Relaxed point defects in In2SiO5 (C2/c)

Each is one defect in a periodic cell, named by the atoms that it adds and removes. Nearby atoms may have rearranged, and its site needn't be the most stable one. Unless it was free, the lattice is the bulk crystal's, which may come from another functional.

Si in place of one O atom (In24O59Si13, charge +5, atomic moments summing to 0.7 μB), loosely relaxed in r2SCAN:
96
Lattice="-5.2814 0 8.8406 -6.8996 9.8459 0.0288 -6.8996 -9.8459 0.0288" pbc="T T T"
In -5.963 -4.466 0.04
O -7.829 -5.605 0.124
In -0.943 1.127 0.133
In -7.597 -1.45 0.178
In -7.637 4.919 0.195
O -2.918 -0.454 0.612
O -10.174 -3.934 0.699
O -10.039 2.696 0.671
O -7.695 0.604 1.028
O -7.627 6.99 1.048
O -9.487 -1.443 1.192
O -2.625 1.985 1.225
O -6.375 3.575 1.238
O -6.602 -2.965 1.329
O -9.545 5.146 1.35
In -2.765 -2.508 1.397
O -13.508 -0.069 1.367
In -9.766 0.683 1.409
In -9.674 -5.797 1.478
O -5.202 -5.665 1.596
Si -10.373 -2.691 1.745
Si -3.49 0.656 1.701
O -5.078 0.924 1.66
Si -10.483 3.86 1.695
O -11.943 -2.306 1.807
O -4.467 -2.178 2.704
O -11.429 0.918 2.725
Si -6.031 -2.627 2.824
Si -12.986 0.491 2.803
Si -6.026 3.91 2.783
O -11.341 -5.54 2.963
In -6.785 0.673 3.017
In -13.627 -2.611 3.105
In -6.509 -5.917 3.241
O -9.775 -3.114 3.201
O -3.029 0.272 3.21
O -13.866 1.824 3.191
O -10.162 3.445 3.224
O -8.603 -5.967 3.301
O -6.976 -1.416 3.33
O -7.015 5.075 3.371
O -8.845 0.51 3.461
O -8.806 7.116 3.471
O -6.335 2.631 3.735
O -6.244 -3.894 3.815
O -13.328 -0.634 3.934
In -9.007 4.956 4.112
In -8.854 -1.587 4.338
In -8.733 -8.264 4.353
In -9.977 -4.915 4.468
In -10.323 1.534 4.482
In -10.235 8.204 4.535
O -12.517 -2.925 4.977
O -5.811 0.449 5.045
O -12.543 3.828 5.184
O -10.162 -7.009 5.491
O -10.291 -0.629 5.476
In -5.261 2.362 5.489
O -9.226 3.045 5.513
O -10.153 5.958 5.488
O -5.159 -1.964 5.591
O -9.192 -3.524 5.738
O -16.08 -0.183 5.682
O -12.065 1.36 5.678
In -12.336 -0.774 5.866
In -12.3 5.803 5.891
Si -6.128 -0.762 6.085
O -14.515 2.271 6.095
O -7.705 -1.128 6.152
Si -12.928 2.625 6.197
Si -12.774 -3.773 6.277
O -12.348 -5.411 6.428
O -14.325 -4.264 6.699
O -7.028 2.536 6.888
Si -8.741 2.579 6.948
Si -8.695 -3.949 7.226
O -14.032 -1.083 7.16
Si -15.6 -0.619 7.179
O -14.038 5.463 7.243
Si -13.767 -5.696 7.484
O -12.094 -3.072 7.548
In -9.4 -0.799 7.481
In -16.025 2.581 7.508
In -9.437 5.915 7.501
O -5.631 -0.382 7.591
O -9.494 1.383 7.649
O -9.648 -5.223 7.707
O -16.546 -1.844 7.682
O -12.533 3.03 7.713
O -11.422 -0.427 7.929
O -11.463 5.952 7.9
O -8.605 3.889 7.959
O -15.921 0.604 8.205
O -9.098 -2.777 8.306
In -11.466 1.591 8.784
In -11.455 8.045 8.81

Si in place of one O atom (In24O59Si13, charge -1, atomic moments summing to 0.6 μB), loosely relaxed in r2SCAN:
96
Lattice="-5.2814 0 8.8406 -6.8996 9.8459 0.0288 -6.8996 -9.8459 0.0288" pbc="T T T"
In -7.577 -1.631 0.108
In -7.566 4.923 0.119
In -7.572 -8.152 0.178
Si -9.328 3.161 0.438
O -3.062 -0.524 0.631
O -10.086 -3.857 0.651
O -7.722 -5.96 0.954
O -7.548 0.472 1.011
O -7.659 7.025 1.01
O -6.405 -3.054 1.197
O -9.436 -1.424 1.217
O -2.561 1.915 1.221
O -6.259 3.444 1.179
O -13.46 0.154 1.258
In -9.763 -5.819 1.407
In -9.664 0.706 1.399
In -2.785 -2.447 1.462
O -5.238 -5.861 1.635
Si -10.378 -2.664 1.704
O -11.956 -2.257 1.717
Si -3.435 0.633 1.707
O -5.016 0.976 1.707
Si -10.572 4.002 2.066
O -10.044 5.512 2.243
Si -5.997 -2.615 2.715
Si -12.932 0.594 2.741
O -11.346 0.929 2.715
Si -6.017 3.88 2.72
O -11.372 -5.455 2.83
O -4.507 -1.974 2.764
In -6.799 -5.825 3.046
In -13.59 -2.571 3.092
In -6.675 0.685 3.059
O -7.032 5.105 3.134
O -9.9 -3.075 3.201
O -7.024 -1.447 3.202
O -2.943 0.243 3.201
O -13.871 1.866 3.158
O -8.75 0.54 3.448
O -8.827 -5.998 3.471
O -10.264 3.445 3.552
O -8.7 7.316 3.559
O -6.236 -3.864 3.712
O -13.273 -0.578 3.813
O -6.325 2.681 3.768
In -8.91 5.047 4.233
In -8.79 -8.17 4.314
In -8.84 -1.604 4.307
In -10.248 -4.942 4.599
In -10.178 1.556 4.574
In -10.253 8.211 4.604
O -12.639 -2.743 5.082
O -5.747 0.539 5.063
O -12.803 3.853 5.072
O -10.249 -7.118 5.426
O -10.261 -0.58 5.421
O -10.288 6.027 5.428
O -12.074 1.354 5.487
O -9.205 -3.419 5.645
O -5.219 -1.909 5.637
O -9.012 3.015 5.634
O -12.122 -5.185 5.68
In -12.348 -0.743 5.806
O -16.143 -0.17 5.751
In -5.437 2.524 5.804
In -12.349 5.803 5.8
O -7.716 5.559 6.049
Si -13.041 -3.916 6.134
O -7.69 -1.009 6.102
Si -6.111 -0.64 6.124
O -14.514 2.092 6.074
Si -12.965 2.585 6.059
Si -8.7 -3.842 7.14
Si -8.635 2.625 7.149
O -14.037 5.604 7.095
O -14.038 -0.998 7.184
Si -15.628 -0.623 7.226
O -7.071 2.179 7.192
In -16.248 2.544 7.431
In -9.364 5.8 7.437
In -9.338 -0.737 7.469
O -12.324 2.972 7.492
O -9.698 -5.055 7.582
O -12.61 -3.502 7.649
O -5.632 -0.245 7.621
O -9.574 1.375 7.63
O -16.514 -1.923 7.667
O -11.423 -0.586 7.833
O -11.432 -7.131 7.861
O -11.438 5.982 7.872
O -8.958 -2.684 8.247
O -8.974 3.836 8.174
O -16.02 0.519 8.312
In -11.503 -4.987 8.722
In -11.489 8.126 8.741
In -11.408 1.574 8.754

Si in place of one In atom (In23O60Si13, charge +1), loosely relaxed in r2SCAN:
96
Lattice="-5.2814 0 8.8406 -6.8996 9.8459 0.0288 -6.8996 -9.8459 0.0288" pbc="T T T"
In -7.524 -8.148 0.149
In -7.525 4.984 0.133
In -7.636 -1.553 0.175
O -10.297 2.696 0.473
O -3.177 -0.642 0.641
O -9.988 -3.798 0.655
O -7.613 -6.025 1.039
O -7.677 0.646 1.005
O -7.646 7.107 1.003
O -2.548 1.847 1.147
O -9.44 5.087 1.141
O -6.6 -3.061 1.244
O -9.55 -1.29 1.187
O -13.435 0.219 1.306
O -6.516 3.49 1.258
In -9.71 -5.849 1.359
In -2.834 -2.633 1.355
In -9.732 0.828 1.442
Si -10.41 3.879 1.633
O -5.048 -5.446 1.736
Si -10.385 -2.605 1.692
O -11.974 -2.282 1.729
Si -3.475 0.6 1.663
O -5.053 1.016 1.653
O -11.372 -5.409 2.695
Si -6.091 -2.659 2.739
O -4.508 -2.285 2.716
Si -6.02 3.924 2.735
Si -12.987 0.62 2.818
O -11.417 1.072 2.806
In -6.734 0.771 3.041
In -6.787 -5.837 3.1
In -13.656 -2.564 3.087
O -9.855 3.401 3.092
O -9.854 -2.976 3.195
O -6.987 -1.373 3.206
O -3.048 0.247 3.193
O -13.929 1.859 3.337
O -6.972 5.14 3.256
O -8.831 7.052 3.418
O -8.907 -6.086 3.537
O -8.816 0.587 3.479
O -6.432 -3.845 3.8
O -13.276 -0.601 3.841
O -6.213 2.708 3.788
In -8.821 -1.527 4.346
In -8.846 4.897 4.305
In -8.862 -8.203 4.431
In -10.262 -4.764 4.43
In -10.248 8.14 4.502
In -10.3 1.572 4.621
O -12.656 -2.753 5.097
O -5.863 0.567 5.081
O -12.826 3.85 5.144
O -10.262 5.967 5.418
O -10.311 -0.55 5.455
O -15.916 -0.314 5.547
O -5.182 -1.87 5.629
O -9.121 3.03 5.621
O -11.991 -5.21 5.657
O -9.166 -3.538 5.679
O -12.259 1.409 5.729
In -5.376 2.505 5.809
In -12.338 5.834 5.829
O -10.182 -7.437 5.851
In -12.391 -0.75 5.866
Si -12.971 -3.965 6.136
Si -6.13 -0.637 6.132
O -7.651 5.48 6.106
O -7.7 -1.091 6.165
Si -13.125 2.707 6.269
O -14.734 2.436 6.489
Si -8.677 -4.052 7.148
Si -15.631 -0.507 7.133
Si -8.639 2.665 7.146
O -7.017 2.371 7.188
O -13.973 5.578 7.206
O -14.046 -0.89 7.274
O -9.475 -5.459 7.533
In -9.393 -0.825 7.505
Si -16.367 2.54 7.519
In -9.324 5.891 7.459
O -12.495 -3.545 7.635
O -5.648 -0.187 7.624
O -9.543 1.378 7.604
O -16.522 -1.756 7.692
O -12.45 3.134 7.682
O -11.443 -0.562 7.913
O -11.39 6.06 7.873
O -16.11 0.829 7.95
O -11.15 -7.144 8.055
O -9.17 -2.92 8.231
O -9.022 3.864 8.182
In -11.434 1.601 8.726
In -11.418 -4.946 8.784
In -11.491 8.175 8.759

In in place of one O atom (In25O59Si12, charge +1), loosely relaxed in r2SCAN:
96
Lattice="-5.2814 0 8.8406 -6.8996 9.8459 0.0288 -6.8996 -9.8459 0.0288" pbc="T T T"
In -6.355 -7.236 0.115
In -7.668 -1.448 0.13
In -7.62 4.936 0.109
In -1.26 0.776 0.183
O -9.964 -3.845 0.624
O -3.01 -0.444 0.673
O -9.903 2.717 0.673
O -7.503 -5.571 0.98
O -7.702 0.604 0.984
O -7.628 6.997 0.971
O -6.446 -2.785 1.242
O -6.465 3.5 1.181
O -9.499 5.18 1.234
O -9.481 -1.4 1.275
In -9.623 -5.79 1.383
In -2.749 -2.539 1.405
In -9.778 0.726 1.405
O -2.809 1.985 1.419
O -13.521 -0.283 1.464
O -5.046 -5.679 1.644
Si -10.327 -2.717 1.725
O -11.915 -2.426 1.748
O -5.198 0.828 1.679
Si -10.329 3.874 1.715
Si -3.615 0.647 1.81
O -4.424 -2.175 2.722
O -11.483 1.024 2.708
Si -6.026 3.932 2.685
O -11.359 -5.502 2.766
Si -6.002 -2.549 2.796
Si -13.034 0.52 2.795
In -6.836 0.738 3.044
In -6.729 -5.804 3.079
In -13.588 -2.529 3.076
O -13.947 1.841 3.139
O -9.816 -3.131 3.208
O -9.908 3.495 3.233
O -6.969 5.156 3.195
O -6.994 -1.372 3.304
O -3.095 0.192 3.269
O -8.886 0.558 3.443
O -8.751 7.148 3.443
O -8.784 -5.996 3.472
O -6.293 -3.841 3.721
O -6.387 2.709 3.703
O -13.335 -0.556 3.971
In -8.877 -8.144 4.299
In -8.881 -1.603 4.321
In -8.791 4.954 4.31
In -10.302 1.638 4.529
In -10.257 -4.939 4.554
In -10.185 8.157 4.579
O -12.584 -2.758 5.036
O -5.837 0.524 5.053
O -12.698 3.85 5.071
O -10.351 -7.132 5.436
O -10.298 -0.542 5.419
O -10.222 6.002 5.4
O -5.214 -1.947 5.472
In -5.532 2.532 5.641
O -9.176 3.072 5.638
O -9.19 -3.439 5.652
O -16.099 -0.172 5.702
O -12.111 1.417 5.658
O -12.062 -5.19 5.784
In -12.356 -0.748 5.846
In -12.287 5.8 5.808
Si -6.129 -0.733 6.035
Si -12.969 -3.878 6.144
O -7.717 -1.081 6.116
O -14.627 2.294 6.11
Si -13.04 2.663 6.128
O -7.639 5.559 6.095
O -7.071 2.203 7.049
Si -8.666 -3.812 7.141
Si -8.635 2.657 7.114
O -14.039 -0.979 7.169
Si -15.62 -0.606 7.19
O -14 5.626 7.165
In -9.413 -0.695 7.417
In -9.301 5.801 7.442
In -16.248 2.598 7.485
O -9.598 -5.058 7.645
O -12.52 -3.298 7.604
O -16.488 -1.919 7.628
O -5.621 -0.518 7.566
O -12.592 3.084 7.632
O -9.556 1.42 7.673
O -11.386 5.914 7.84
O -11.454 -0.472 7.869
O -9.068 -2.646 8.241
O -8.897 3.852 8.173
O -15.961 0.549 8.271
In -11.491 1.629 8.73
In -11.229 -4.377 8.84
In -11.387 7.966 8.758

In in place of one O atom (In25O59Si12, charge +3), loosely relaxed in r2SCAN:
96
Lattice="-5.2814 0 8.8406 -6.8996 9.8459 0.0288 -6.8996 -9.8459 0.0288" pbc="T T T"
In -6.062 -4.462 0.066
In -7.648 -1.466 0.121
In -7.595 4.951 0.123
In -5.973 -7.401 0.547
O -10.035 -3.851 0.667
O -3.028 -0.479 0.655
O -9.994 2.723 0.691
O -7.664 0.601 0.999
O -7.622 7.129 0.99
O -7.478 -5.763 1.055
O -6.493 3.496 1.196
O -9.439 5.176 1.249
O -6.505 -2.842 1.286
O -9.459 -1.397 1.25
O -13.558 0.188 1.279
O -2.613 1.913 1.318
In -9.625 -5.801 1.403
In -2.765 -2.551 1.425
In -9.736 0.715 1.411
O -5.012 -5.614 1.735
Si -10.357 -2.669 1.728
O -11.93 -2.243 1.74
O -5.125 0.96 1.695
Si -3.56 0.648 1.786
Si -10.293 3.906 1.765
O -11.51 1.137 2.634
O -4.441 -2.183 2.739
Si -6.034 3.913 2.696
O -11.359 -5.548 2.771
Si -6.022 -2.546 2.818
Si -13.052 0.615 2.802
In -6.819 0.76 3.036
In -13.595 -2.567 3.081
In -6.791 -5.746 3.18
O -9.877 -3.094 3.224
O -13.946 1.913 3.212
O -6.951 5.159 3.202
O -6.975 -1.341 3.337
O -3.072 0.219 3.257
O -9.833 3.485 3.255
O -8.89 0.545 3.423
O -8.854 -6.021 3.524
O -8.763 7.117 3.458
O -6.396 2.717 3.743
O -6.356 -3.796 3.795
O -13.316 -0.573 3.843
In -8.896 -8.151 4.347
In -8.863 -1.617 4.337
In -8.768 4.959 4.354
In -10.247 1.64 4.533
In -10.3 -4.899 4.557
In -10.177 8.14 4.588
O -12.623 -2.752 5.061
O -5.882 0.561 5.063
O -12.632 3.87 5.075
O -10.291 -0.567 5.416
O -10.227 5.986 5.44
O -5.189 -1.923 5.524
O -10.337 -7.189 5.614
O -12.076 1.405 5.592
O -9.229 -3.484 5.712
O -16.071 -0.182 5.681
In -5.533 2.536 5.686
O -9.049 3.011 5.657
O -12.072 -5.196 5.789
In -12.359 -0.743 5.809
In -12.304 5.818 5.847
Si -6.136 -0.713 6.023
O -14.553 2.29 6.08
Si -12.967 2.663 6.108
O -7.644 5.527 6.14
Si -12.982 -3.885 6.171
O -7.706 -1.102 6.161
Si -8.721 -3.899 7.198
O -14.016 -0.977 7.154
Si -15.594 -0.605 7.172
O -7.016 2.209 7.237
Si -8.627 2.64 7.172
O -14.05 5.527 7.201
In -9.451 -0.782 7.417
O -5.593 -0.396 7.547
In -16.084 2.593 7.466
In -9.317 5.803 7.47
O -12.527 -3.331 7.639
O -16.482 -1.894 7.635
O -12.524 3.061 7.615
O -9.672 -5.155 7.713
O -9.493 1.36 7.703
O -11.459 -0.47 7.862
O -11.413 5.971 7.866
O -15.921 0.584 8.238
O -8.948 3.834 8.213
O -9.105 -2.723 8.286
In -11.459 1.622 8.736
In -11.39 8.021 8.726
In -6.684 0.794 8.824

In in place of one O atom (In25O59Si12, charge +5), loosely relaxed in r2SCAN:
96
Lattice="-5.2814 0 8.8406 -6.8996 9.8459 0.0288 -6.8996 -9.8459 0.0288" pbc="T T T"
In -1.285 1.225 0.079
In -7.609 -1.608 0.161
In -7.637 5.054 0.281
O -10.009 -3.821 0.7
O -2.922 -0.336 0.655
O -10.466 2.677 0.685
O -7.712 7.144 0.941
O -7.677 0.559 1.048
O -13.302 0.366 1.147
O -9.516 -1.346 1.17
O -6.52 3.48 1.181
O -9.648 5.122 1.176
O -6.681 -3.159 1.32
In -2.86 -2.516 1.402
O -2.675 2.054 1.391
In -10.001 -5.763 1.471
In -9.676 0.734 1.535
Si -10.407 -2.591 1.7
O -12.006 -2.283 1.686
O -5.128 0.985 1.678
O -5.288 -5.535 1.824
Si -3.559 0.707 1.78
Si -10.589 3.93 1.784
O -4.541 -2.279 2.714
Si -6.166 3.919 2.723
O -11.532 -5.379 2.821
Si -6.115 -2.703 2.794
Si -12.986 0.698 2.755
O -11.406 1.097 2.789
In -13.65 -2.536 3.085
In -6.727 0.733 3.075
O -7.15 5.169 3.07
O -9.93 -2.899 3.224
O -13.997 1.909 3.195
O -9.968 3.482 3.202
O -6.985 -1.405 3.261
O -3.154 0.268 3.283
In -6.793 -5.862 3.411
O -8.829 7.167 3.392
O -8.947 -5.894 3.45
O -8.789 0.589 3.516
O -13.295 -0.55 3.749
O -6.429 2.743 3.799
O -6.434 -3.851 3.921
In -8.896 4.965 4.306
In -8.783 -1.512 4.391
In -9.007 -8.243 4.504
In -10.344 -4.571 4.458
In -10.253 8.146 4.547
In -10.255 1.634 4.57
O -12.559 -2.804 5.035
O -5.719 0.598 5.027
O -12.341 3.859 5.171
O -10.246 -0.506 5.469
O -10.228 6.078 5.456
O -15.944 -0.296 5.638
O -11.997 -5.216 5.681
O -9.16 -3.338 5.694
O -5.166 -1.867 5.695
O -12.102 1.337 5.684
O -14.52 2.594 5.725
O -9.268 3.142 5.666
In -12.305 -0.802 5.794
In -5.543 2.587 5.802
In -12.304 5.858 5.905
O -7.637 5.486 6.042
Si -12.972 -3.953 6.131
Si -6.062 -0.571 6.087
Si -12.912 2.653 6.079
O -10.302 -7.578 6.238
O -7.625 -0.946 6.236
O -7.257 2.034 7.041
O -13.952 -1.171 7.141
Si -15.49 -0.691 7.141
Si -8.761 2.681 7.128
Si -8.731 -3.772 7.198
O -14.114 5.418 7.228
In -9.273 5.847 7.432
In -9.396 -0.632 7.474
In -15.334 3.138 7.515
O -9.7 -5.035 7.642
O -5.415 -0.109 7.568
O -12.551 -3.542 7.652
O -16.491 -1.861 7.679
O -9.726 1.496 7.699
O -12.986 2.893 7.7
O -11.453 -0.566 7.914
O -11.413 5.906 7.896
O -15.673 0.613 8.137
O -8.872 3.899 8.192
O -9.002 -2.581 8.263
In -17.562 1.435 8.29
O -12.095 -6.923 8.498
In -11.577 1.572 8.748
In -11.458 7.973 8.672
In -11.466 -4.865 8.826

In in place of one O atom (In25O59Si12, charge +2, atomic moments summing to 0.8 μB), loosely relaxed in r2SCAN:
96
Lattice="-5.2814 0 8.8406 -6.8996 9.8459 0.0288 -6.8996 -9.8459 0.0288" pbc="T T T"
In -5.986 -4.37 0.031
In -1.308 0.819 0.047
In -7.668 -1.454 0.111
In -7.613 4.949 0.115
In -6.195 -7.284 0.348
O -10.011 -3.85 0.636
O -3.008 -0.456 0.631
O -9.917 2.715 0.674
O -7.492 -5.615 1.018
O -7.682 0.593 0.989
O -7.626 7.06 0.982
O -6.483 3.497 1.183
O -9.48 5.181 1.236
O -6.48 -2.795 1.261
O -9.472 -1.404 1.259
O -13.5 -0.081 1.331
O -2.701 1.95 1.321
In -9.629 -5.793 1.379
In -2.756 -2.539 1.407
In -9.757 0.716 1.407
O -5.034 -5.67 1.661
Si -10.344 -2.699 1.725
O -5.154 0.902 1.678
Si -10.309 3.88 1.727
O -11.926 -2.341 1.752
Si -3.577 0.65 1.77
O -4.432 -2.166 2.72
O -11.477 1.061 2.678
Si -6.035 3.917 2.686
O -11.362 -5.534 2.765
Si -6.01 -2.54 2.804
Si -13.027 0.555 2.765
In -6.824 0.746 3.031
In -6.766 -5.771 3.128
In -13.597 -2.559 3.08
O -13.937 1.874 3.116
O -9.838 -3.125 3.21
O -3.065 0.211 3.234
O -9.88 3.49 3.236
O -6.965 5.151 3.195
O -6.982 -1.358 3.33
O -8.88 0.546 3.431
O -8.764 7.127 3.448
O -8.825 -6.025 3.492
O -6.313 -3.821 3.744
O -6.397 2.709 3.721
O -13.331 -0.566 3.89
In -8.881 -8.15 4.311
In -8.876 -1.612 4.322
In -8.787 4.951 4.326
In -10.276 1.632 4.519
In -10.286 -4.932 4.555
In -10.185 8.147 4.576
O -12.608 -2.757 5.044
O -5.874 0.54 5.051
O -12.679 3.863 5.069
O -10.3 -0.561 5.409
O -10.232 5.99 5.416
O -10.353 -7.17 5.524
O -5.211 -1.938 5.481
O -12.094 1.413 5.617
O -9.112 3.039 5.631
O -9.219 -3.47 5.677
O -16.093 -0.179 5.682
In -5.546 2.526 5.662
O -12.078 -5.198 5.786
In -12.365 -0.742 5.812
In -12.301 5.809 5.827
Si -6.143 -0.729 6.019
O -7.722 -1.103 6.14
O -14.591 2.279 6.08
Si -13.008 2.662 6.113
O -7.65 5.546 6.112
Si -12.983 -3.882 6.155
O -14.032 -0.981 7.145
O -7.064 2.185 7.14
Si -8.649 2.644 7.133
Si -8.708 -3.862 7.166
Si -15.612 -0.612 7.169
O -14.036 5.586 7.186
In -9.443 -0.742 7.413
In -9.322 5.803 7.449
O -5.612 -0.456 7.542
In -16.158 2.576 7.47
O -12.53 -3.309 7.616
O -16.493 -1.909 7.621
O -12.566 3.075 7.618
O -9.65 -5.117 7.667
O -9.552 1.391 7.668
O -11.466 -0.471 7.853
O -11.412 5.953 7.85
O -8.936 3.843 8.179
O -9.128 -2.7 8.266
O -15.936 0.554 8.251
In -11.485 1.624 8.726
In -11.392 8.008 8.751

In in place of one O atom (In25O59Si12, charge +4, atomic moments summing to 0.7 μB), loosely relaxed in r2SCAN:
96
Lattice="-5.2814 0 8.8406 -6.8996 9.8459 0.0288 -6.8996 -9.8459 0.0288" pbc="T T T"
In -6.079 -4.48 0.062
In -7.646 -1.467 0.122
In -7.574 4.956 0.113
O -3.024 -0.487 0.643
O -10.007 -3.862 0.677
O -10.227 2.705 0.729
In -5.742 -7.464 0.796
O -7.387 -5.938 0.983
O -7.681 0.624 0.99
O -7.625 7.152 0.975
O -9.469 -1.395 1.23
O -6.486 3.492 1.175
O -9.414 5.152 1.223
O -6.562 -2.888 1.303
O -13.534 0.311 1.259
O -2.622 1.899 1.335
In -9.617 -5.824 1.382
In -2.771 -2.559 1.417
In -9.73 0.697 1.419
Si -10.359 -2.668 1.721
O -11.934 -2.236 1.719
O -5.137 0.939 1.683
O -5.007 -5.524 1.813
Si -3.574 0.626 1.777
Si -10.3 3.948 1.807
O -11.55 1.182 2.616
O -4.459 -2.211 2.726
Si -6.034 3.908 2.677
O -11.357 -5.56 2.758
Si -6.043 -2.556 2.819
Si -13.081 0.624 2.844
In -6.826 0.756 3.03
In -13.594 -2.583 3.068
In -6.805 -5.729 3.215
O -9.891 -3.075 3.227
O -3.087 0.195 3.249
O -6.948 5.156 3.184
O -6.982 -1.338 3.331
O -13.958 1.924 3.255
O -9.798 3.475 3.257
O -8.908 0.538 3.415
O -8.768 7.106 3.44
O -8.862 -6.001 3.485
O -6.408 2.714 3.722
O -6.394 -3.782 3.827
O -13.336 -0.59 3.833
In -8.93 -8.162 4.326
In -8.853 -1.629 4.356
In -8.754 4.965 4.361
In -10.316 -4.869 4.524
In -10.213 1.633 4.567
In -10.18 8.132 4.576
O -12.629 -2.746 5.06
O -5.9 0.57 5.063
O -12.597 3.873 5.072
O -10.284 -0.572 5.428
O -10.22 5.992 5.441
O -5.179 -1.909 5.547
O -10.343 -7.192 5.617
O -12.066 1.395 5.564
O -9.235 -3.502 5.719
O -16.081 -0.18 5.672
In -5.55 2.55 5.654
O -9.013 3.013 5.654
O -12.065 -5.193 5.779
In -12.354 -0.751 5.822
In -12.3 5.828 5.847
Si -6.131 -0.698 6.035
O -14.539 2.294 6.026
Si -12.95 2.657 6.087
O -7.638 5.525 6.141
Si -12.978 -3.884 6.167
O -7.696 -1.111 6.183
Si -8.728 -3.919 7.204
O -14.02 -0.908 7.174
Si -15.609 -0.581 7.167
Si -8.603 2.646 7.173
O -14.058 5.502 7.204
O -6.984 2.238 7.25
In -9.443 -0.791 7.43
In -16.031 2.622 7.4
In -9.303 5.811 7.469
O -12.527 -3.33 7.637
O -16.465 -1.884 7.646
O -5.578 -0.353 7.556
O -12.547 3.033 7.609
O -9.682 -5.186 7.725
O -9.468 1.362 7.694
O -11.452 -0.472 7.874
O -11.403 5.972 7.858
O -15.986 0.627 8.224
O -8.941 3.838 8.212
O -9.126 -2.752 8.296
In -11.449 1.62 8.728
In -11.391 8.013 8.694
In -6.693 0.828 8.822

In in place of one Si atom (In25O60Si11, charge -1), loosely relaxed in r2SCAN:
96
Lattice="-5.2814 0 8.8406 -6.8996 9.8459 0.0288 -6.8996 -9.8459 0.0288" pbc="T T T"
In -7.596 -1.583 0.114
In -7.619 4.898 0.09
In -7.617 -8.151 0.155
O -9.689 2.547 0.297
O -10.053 -3.867 0.66
O -3.208 -0.591 0.674
O -7.737 -6.028 0.969
O -7.589 0.514 1.024
O -7.573 7.326 1.037
O -9.443 -1.41 1.201
O -6.623 -3.008 1.277
O -13.39 0.273 1.259
In -9.681 0.705 1.337
O -2.562 1.849 1.257
O -6.523 3.48 1.252
O -9.24 5.3 1.281
In -9.757 -5.85 1.432
In -2.757 -2.532 1.392
Si -10.345 -2.668 1.705
O -11.9 -2.219 1.715
Si -3.506 0.608 1.719
O -5.064 1.061 1.741
In -10.474 3.742 1.694
O -5.346 -5.255 1.795
O -11.37 1.304 2.648
Si -12.903 0.716 2.74
Si -6.07 3.919 2.749
O -11.389 -5.534 2.784
Si -6.085 -2.66 2.77
O -4.489 -2.335 2.764
In -6.845 -5.787 3.099
In -13.599 -2.483 3.051
In -6.754 0.756 3.072
O -9.866 -3.078 3.21
O -3.038 0.184 3.219
O -6.906 5.22 3.24
O -6.924 -1.355 3.287
O -13.911 1.89 3.252
O -8.838 0.469 3.419
O -9.511 3.298 3.389
O -8.864 -6.032 3.485
O -8.756 7.167 3.504
O -13.085 -0.523 3.769
O -6.391 2.735 3.817
O -6.535 -3.777 3.876
In -8.847 -8.196 4.329
In -8.804 -1.626 4.338
In -8.802 5.006 4.292
In -10.279 -4.957 4.568
In -10.158 1.624 4.565
In -10.258 8.139 4.561
O -12.737 -2.686 5.11
O -5.84 0.592 5.094
O -12.7 3.858 5.062
O -10.289 -7.151 5.444
O -10.236 -0.567 5.442
O -10.303 5.975 5.4
O -12.061 1.401 5.594
O -12.107 -5.15 5.69
O -9.253 -3.519 5.698
O -5.173 -1.862 5.677
O -16.072 -0.23 5.667
In -12.318 -0.714 5.823
In -5.471 2.558 5.837
O -9.288 3.075 5.83
In -12.379 5.836 5.831
Si -13.047 -3.893 6.149
O -7.681 -1.081 6.147
Si -6.122 -0.618 6.136
O -14.559 2.206 6.112
Si -12.987 2.643 6.103
O -7.708 5.5 6.132
O -14.067 5.491 7.147
Si -8.738 -3.937 7.19
O -14.032 -0.955 7.192
Si -15.63 -0.661 7.172
O -7.149 2.269 7.198
Si -8.736 2.625 7.26
In -9.375 -0.771 7.485
In -16.27 2.491 7.466
In -9.414 5.747 7.46
O -16.506 -1.972 7.596
O -5.655 -0.179 7.629
O -12.459 3.057 7.587
O -9.637 -5.186 7.735
O -12.579 -3.472 7.652
O -11.449 -0.561 7.846
O -9.591 1.336 7.761
O -11.448 -7.116 7.894
O -11.48 5.987 7.875
O -9.038 -2.726 8.221
O -16.13 0.447 8.244
O -9.099 3.805 8.315
In -11.41 8.229 8.736
In -11.558 -4.945 8.768
In -11.476 1.61 8.773
